Relaxed surfaces of Hf3Si (Cmcm)

Miller indices refer to the conventional cell with roughly a = 3.5 Å, b = 10.4 Å, c = 8.6 Å. A slab's termination, or an adsorbate's site, needn't be the most stable one. Unless it was free, the lattice is the bulk crystal's, which may come from another functional.

A (010) slab (18 Hf and 6 Si atoms), relaxed in r2SCAN:
24
Lattice="3.5707 0 0 0 8.3978 0 0 0 29.6372" pbc="T T F"
Hf 0 6.298 7.673
Hf 1.785 0.343 8.303
Hf 1.785 3.856 8.303
Si 0 2.099 9.4
Si 1.785 6.298 9.675
Hf 0 4.575 10.693
Hf 0 8.022 10.693
Hf 1.785 2.099 11.52
Hf 1.785 6.298 12.823
Hf 0 0.363 13.623
Hf 0 3.836 13.623
Si 1.785 2.099 14.679
Si 0 6.298 14.958
Hf 1.785 4.562 16.015
Hf 1.785 8.035 16.015
Hf 0 2.099 16.814
Hf 0 6.298 18.117
Hf 1.785 0.376 18.944
Hf 1.785 3.823 18.944
Si 0 2.099 19.962
Si 1.785 6.298 20.237
Hf 0 4.542 21.334
Hf 0 8.055 21.334
Hf 1.785 2.099 21.964

A (130) slab (30 Hf and 10 Si atoms), relaxed in r2SCAN:
40
Lattice="7.5506 0 0 0 8.3978 0 0 0 26.5154" pbc="T T F"
Si 1.814 6.298 7.426
Hf 7.172 4.712 7.983
Hf 7.172 7.884 7.983
Hf 4.408 6.298 8.118
Si 0.391 2.099 8.367
Hf 2.577 0.432 8.578
Hf 2.577 3.767 8.578
Hf 5.257 2.099 8.872
Si 6.775 6.298 10.073
Hf 2.015 6.298 10.221
Hf 4.772 4.571 10.565
Hf 4.772 8.026 10.565
Hf 0.236 0.423 10.806
Hf 0.236 3.776 10.806
Hf 3.068 2.099 11.202
Si 5.802 2.099 11.524
Si 4.291 6.298 12.572
Hf 7.083 6.298 12.812
Hf 2.246 4.566 12.988
Hf 2.246 8.031 12.988
Hf 5.208 0.367 13.528
Hf 5.208 3.832 13.528
Hf 0.371 2.099 13.703
Si 3.163 2.099 13.943
Si 1.652 6.298 14.991
Hf 4.386 6.298 15.314
Hf 7.218 4.622 15.709
Hf 7.218 7.975 15.709
Hf 2.682 0.372 15.951
Hf 2.682 3.827 15.951
Hf 5.439 2.099 16.294
Si 0.679 2.099 16.443
Hf 2.197 6.298 17.644
Hf 4.877 4.631 17.938
Hf 4.877 7.965 17.938
Si 7.063 6.298 18.149
Hf 3.046 2.099 18.397
Hf 0.282 0.513 18.532
Hf 0.282 3.686 18.532
Si 5.64 2.099 19.089

A (023) slab (30 Hf and 10 Si atoms), relaxed in r2SCAN:
40
Lattice="3.5707 0 0 1.7854 18.0398 0 0 0 26.2731" pbc="T T F"
Si 1.785 17.589 7.672
Hf 3.571 3.899 7.945
Hf 3.571 9.051 8.06
Hf 3.571 12.689 8.05
Hf 1.785 6.325 8.422
Hf 3.571 15.778 8.488
Hf 1.785 1.275 8.623
Si 1.785 10.91 8.849
Si 1.785 4.001 9.942
Hf 1.785 13.811 10.278
Hf 1.785 8.567 10.397
Hf 1.785 17.433 10.391
Hf 3.571 5.882 10.903
Hf 3.571 11.041 10.869
Hf 3.571 2.333 11.064
Si 3.571 15.647 11.339
Si 3.571 8.682 12.425
Hf 1.785 4.074 12.789
Hf 1.785 0.444 12.874
Hf 3.571 13.304 12.879
Hf 1.785 10.578 13.399
Hf 1.785 15.758 13.394
Hf 1.785 6.948 13.484
Si 3.571 2.341 13.848
Si 1.785 13.414 14.934
Hf 3.571 8.689 15.21
Hf 3.571 5.14 15.37
Hf 1.785 18.02 15.404
Hf 1.785 2.455 15.876
Hf 3.571 11.628 15.882
Hf 3.571 15.251 15.995
Si 1.785 7.021 16.331
Si 1.785 0.112 17.424
Hf 1.785 9.747 17.65
Hf 1.785 13.284 17.785
Hf 1.785 4.697 17.851
Hf 3.571 1.971 18.213
Hf 1.785 16.372 18.223
Hf 3.571 7.124 18.328
Si 3.571 11.473 18.601

A (001) slab (12 Hf and 4 Si atoms), relaxed in r2SCAN with the first 8 atoms held:
16
Lattice="3.5707 0 0 1.7854 5.322 0 0 0 30.0635" pbc="T T F"
Si 3.571 2.527 11.699
Hf 1.785 4.658 11.699
Hf 1.785 1.463 13.431
Hf 3.571 3.859 14.166
Hf 3.571 0.664 15.898
Si 1.785 2.795 15.898
Hf 3.571 3.859 17.63
Hf 1.785 1.463 18.365
Si 1.785 2.75 7.497
Hf 3.571 0.745 7.669
Hf 3.571 3.806 9.157
Hf 1.785 1.409 10.002
Si 3.571 2.512 20.096
Hf 1.785 4.653 20.137
Hf 1.785 1.457 21.807
Hf 3.571 3.794 22.497
